Relaxed point defects in Nb7Ru6B8 (P6/m)

Each is one defect in a periodic cell, named by the atoms that it adds and removes. Nearby atoms may have rearranged, and its site needn't be the most stable one. Unless it was free, the lattice is the bulk crystal's, which may come from another functional.

One Nb vacancy (B24Nb20Ru18), relaxed in r2SCAN:
62
Lattice="0 0 9.3327 9.5476 0 0 -4.7738 8.2685 0" pbc="T T T"
Nb 3.032 0.7 0
Nb 7.425 2.276 0
B 4.774 2.756 0
Nb 0.91 2.976 0
Nb 3.864 5.292 0
B 0 5.512 0
Nb -2.651 5.992 0
Nb 1.741 7.568 0
B 7.816 0.528 1.497
B 1.323 1.236 1.497
B -0.409 1.764 1.497
B 5.183 6.505 1.497
B 3.451 7.033 1.497
B -3.042 7.741 1.497
Ru 5.4 1.288 1.571
Ru 3.189 2.948 1.571
Ru 5.732 4.033 1.571
Ru -0.958 4.236 1.571
Ru 1.585 5.321 1.571
Ru -0.627 6.981 1.571
Nb 0 0 3.116
Nb 3.051 0.709 3.093
Nb 7.408 2.288 3.093
B 4.774 2.756 3.118
Nb 0.912 2.997 3.093
Nb 3.862 5.271 3.093
B 0 5.512 3.118
Nb -2.634 5.98 3.093
Nb 1.722 7.559 3.093
B 7.766 0.541 4.666
B 1.36 1.272 4.666
Ru 5.386 1.285 4.666
B -0.422 1.813 4.666
Ru 3.193 2.961 4.666
Ru 5.742 4.022 4.666
Ru -0.968 4.246 4.666
Ru 1.581 5.307 4.666
B 5.196 6.455 4.666
Ru -0.613 6.984 4.666
B 3.414 6.996 4.666
B -2.992 7.727 4.666
Nb 0 0 6.217
Nb 3.051 0.709 6.24
Nb 7.408 2.288 6.24
B 4.774 2.756 6.215
Nb 0.912 2.997 6.24
Nb 3.862 5.271 6.24
B 0 5.512 6.215
Nb -2.634 5.98 6.24
Nb 1.722 7.559 6.24
B 7.816 0.528 7.835
B 1.323 1.236 7.835
Ru 5.4 1.288 7.762
B -0.409 1.764 7.835
Ru 3.189 2.948 7.762
Ru 5.732 4.033 7.762
Ru -0.958 4.236 7.762
Ru 1.585 5.321 7.762
B 5.183 6.505 7.835
Ru -0.627 6.981 7.762
B 3.451 7.033 7.835
B -3.042 7.741 7.835
